Relaxed surfaces of Ca2HgZnS4 (I-4)

Miller indices refer to the conventional cell with roughly a = 6.0 Å, c = 11.4 Å. A slab's termination, or an adsorbate's site, needn't be the most stable one. Unless it was free, the lattice is the bulk crystal's, which may come from another functional.

A (103) slab (16 Ca, 8 Hg, 32 S and 8 Zn atoms), relaxed in r2SCAN with the first 22 atoms held:
64
Lattice="11.1836 0 0 3.2925 11.681 0 0 0 27.9772" pbc="T T F"
S 1.207 1.02 11.939
S 2.853 6.86 11.939
Hg 4.599 5.008 12.369
Hg 6.245 10.849 12.369
S 5.242 0.201 12.963
S 6.888 6.042 12.963
Ca 8.544 3.896 13.179
Ca 10.19 9.737 13.179
S 11.018 4.991 13.453
S 12.664 10.832 13.453
Ca 1.306 2.784 13.989
Ca 2.952 8.625 13.989
S 3.881 3.532 14.361
S 5.527 9.372 14.361
Zn 5.252 1.672 14.798
Zn 6.898 7.512 14.798
S 7.452 2.412 15.178
S 9.098 8.252 15.178
Hg 9.197 0.56 15.608
Hg 10.844 6.4 15.608
S 11.487 1.593 16.202
S 13.133 7.434 16.202
S 2.402 0.541 7.804
S 4.115 7.172 8.052
S 6.207 0.476 8.351
Ca 4.704 9.788 8.501
S 7.549 5.639 8.648
Zn 7.468 11.308 8.757
Zn 5.276 5.49 8.933
Hg 11.398 11.026 9.078
Ca 13.031 7.467 9.471
Hg 9.38 4.337 9.562
Ca 2.006 2.464 9.667
S 11.787 4.829 9.708
S 13.499 10.309 9.81
S 4.465 3.703 10.135
S 6.852 9.64 10.184
Ca 8.005 7.298 10.738
Ca 6.16 1.718 10.823
S 10.603 8.065 11.035
S 8.838 2.165 11.062
Zn 10.22 0.285 11.619
Zn 11.8 6.165 11.727
Ca 5.301 11.216 16.352
Ca 3.62 5.245 16.514
S 6.322 5.989 16.63
S 4.364 0.7 16.709
Ca 9.156 10.241 17.098
S 11.812 10.505 17.276
Ca 7.954 3.803 17.46
S 10.426 4.943 17.805
Zn 13.659 9.132 17.908
S 4.752 9.305 18.122
Zn 11.713 2.796 18.233
Hg 7.332 7.459 18.18
S 2.595 3.871 18.613
Hg 4.629 2.63 18.777
Ca 11.217 7.394 18.815
S 6.886 2.257 19.433
S 8.861 8.743 19.392
Ca 8.589 0.127 19.646
S 10.993 1.305 19.874
S 12.886 9.117 20.192
Ca 3.997 10.537 20.307

A (110) slab (12 Ca, 6 Hg, 24 S and 6 Zn atoms), relaxed in r2SCAN with the first 20 atoms held:
48
Lattice="8.5816 0 0 0 11.4924 0 0 0 27.8924" pbc="T T F"
Hg 0 0 11.801
Ca 4.291 0 11.801
Ca 0 5.746 11.801
Hg 4.291 5.746 11.801
S 2.068 1.529 12.018
S 6.359 7.275 12.018
Zn 2.145 2.873 13.946
Ca 6.436 2.873 13.946
S 4.074 4.217 13.869
Ca 2.145 8.619 13.946
Zn 6.436 8.619 13.946
S 8.364 9.963 13.869
S 0.217 4.217 14.023
S 4.508 9.963 14.023
S 2.223 1.529 15.874
S 6.513 7.275 15.874
Ca 0 0 16.092
Hg 4.291 0 16.092
Hg 0 5.746 16.092
Ca 4.291 5.746 16.092
S 0.393 7.837 7.906
S 3.977 1.478 8.381
Hg 8.254 5.725 8.47
Zn 3.005 11.029 8.96
Ca 2.917 7.344 9.176
S 0.702 11.132 9.306
Ca 1.727 2.476 9.504
S 7.748 3.784 9.638
S 3.826 4.645 9.597
S 4.52 9.499 9.624
Zn 5.366 2.792 9.738
Ca 7.306 9.131 9.746
S 6.39 1.567 11.568
S 2.056 7.342 11.66
S 6.525 1.595 16.233
S 2.191 7.313 16.324
Ca 1.275 3.385 18.146
Zn 3.216 8.538 18.154
S 4.061 3.753 18.269
S 0.833 9.531 18.254
S 4.755 10.391 18.295
Ca 6.854 8.223 18.388
S 7.88 5.386 18.587
Ca 5.665 1.598 18.716
Zn 5.577 5.282 18.933
Hg 0.327 11.471 19.422
S 4.605 7.224 19.512
S 8.189 2.09 19.986

A (103) slab (8 Ca, 4 Hg, 16 S and 4 Zn atoms), relaxed in r2SCAN with the first 12 atoms held:
32
Lattice="6.0681 0 0 -3.034 10.7642 0 0 0 27.5469" pbc="T T F"
Ca 0 2.036 11.559
S 4.343 4.12 11.833
Ca 0 6.135 12.369
S -1.418 8.41 12.741
Zn 0 10.234 13.179
S 1.725 1.387 13.558
Hg 3.034 3.569 13.989
S 1.418 5.492 14.583
Ca 3.034 7.669 14.798
S 1.309 9.753 15.072
Ca 0 1.004 15.608
S 4.65 3.279 15.98
S 4.094 5.049 7.903
Hg -0.061 3.871 8.536
S -2.019 9.567 8.488
Ca 3.027 0.405 8.896
Ca -0.904 7.256 9.038
S 1.753 2.718 9.52
Zn 2.986 4.712 10.035
S 1.558 6.584 10.123
Hg 3.053 9.004 10.884
S 1.253 10.739 11.176
Zn 0.084 5.007 16.546
S -1.249 6.952 16.675
Hg 0.121 8.904 17.534
S 1.564 0.137 17.594
Ca 2.923 2.459 18.182
S 1.425 4.712 18.335
Ca 3.223 6.536 18.819
Zn 5.773 0.042 19
S 1.836 8.759 19.282
S 5.102 2.012 19.601

A (102) slab (10 Ca, 5 Hg, 20 S and 5 Zn atoms), relaxed in r2SCAN with the first 8 atoms held:
40
Lattice="6.0681 0 0 0 16.7141 0 0 0 23.71" pbc="T T F"
S 4.343 5.821 11.682
S 4.65 10.206 11.741
Ca 0 3.723 11.817
Ca 0 7.902 11.817
Zn 0 12.081 11.817
S 4.759 14.034 11.818
Hg 0 16.259 11.817
S 4.452 1.547 12.028
S 4.419 10.123 7.384
S 4.708 1.617 7.54
S 4.594 14.533 7.57
S 4.309 5.869 7.773
Ca 5.924 7.956 7.769
Ca 5.927 12.268 7.754
Hg 5.597 3.808 8.187
Zn 5.663 16.4 8.18
Hg 3.201 10.116 9.603
S 1.35 16.377 9.633
Ca 3.019 1.778 9.659
S 1.597 4.064 9.678
Zn 3.01 5.968 9.701
S 1.723 7.928 9.711
Ca 3.029 14.236 9.729
S 1.438 12.049 9.9
S 1.335 11.944 13.737
S 1.676 16.391 13.83
S 1.695 3.48 13.94
Ca 2.982 9.813 13.94
Ca 3.022 14.047 13.917
Zn 3.112 1.569 13.988
Hg 3.176 5.572 13.986
S 1.418 7.609 14.075
Zn 5.702 7.741 15.453
Hg 5.526 11.823 15.508
Ca 5.867 16.19 15.735
Ca 5.932 3.676 15.901
S 4.306 1.588 15.98
S 4.534 5.914 16.079
S 4.65 9.62 16.083
S 4.525 13.959 16.142

A (101) slab (12 Ca, 6 Hg, 24 S and 6 Zn atoms), relaxed in r2SCAN with the first 22 atoms held:
48
Lattice="7.1714 0 0 -2.037 10.9965 0 0 0 31.118" pbc="T T F"
S -0.105 5.181 12.433
S 2.462 10.679 12.433
Hg 4.604 4.547 12.876
Hg 0 10.045 12.876
S 0.682 1.126 13.591
S 3.249 6.624 13.591
Zn 5.623 0.723 14.218
Zn 1.018 6.221 14.218
S 4.592 2.77 14.747
S -0.012 8.268 14.747
Ca 2.037 2.397 15.559
Ca 4.604 7.896 15.559
S 0.942 4.813 16.099
S 3.509 10.311 16.099
Ca 5.623 4.072 16.901
Ca 1.018 9.57 16.901
S 1.932 0.881 17.799
S 4.499 6.379 17.799
Hg 6.641 0.248 18.242
Hg 2.037 5.746 18.242
S 5.286 2.325 18.957
S 0.682 7.823 18.957
S 1.253 10.969 8.094
Hg 2.694 9.188 8.624
S 6.369 3.927 9.132
Zn -0.393 10.204 9.439
S 3.392 7.07 9.468
Zn 4.542 5.032 9.61
S 6.901 0.208 9.935
Ca 4.586 1.511 10.041
Ca 0.901 5.975 10.13
S 3.025 3.746 10.761
S -0.288 8.405 10.776
Ca 0.556 2.658 11.328
Ca 4.217 8.687 11.649
Zn 5.516 7.612 19.527
Zn 3.114 1.811 19.622
S 1.926 3.883 19.955
S 4.611 9.636 20.248
Ca -0.742 4.147 20.613
Ca 2.042 9.021 21.114
S 4.791 6.213 21.437
S 3.157 0.557 21.538
Ca 0.541 0.92 21.569
Ca 2.433 4.577 22.535
Hg -0.426 6.706 22.644
S 0.111 3.22 22.926
S 1.743 7.2 23.247
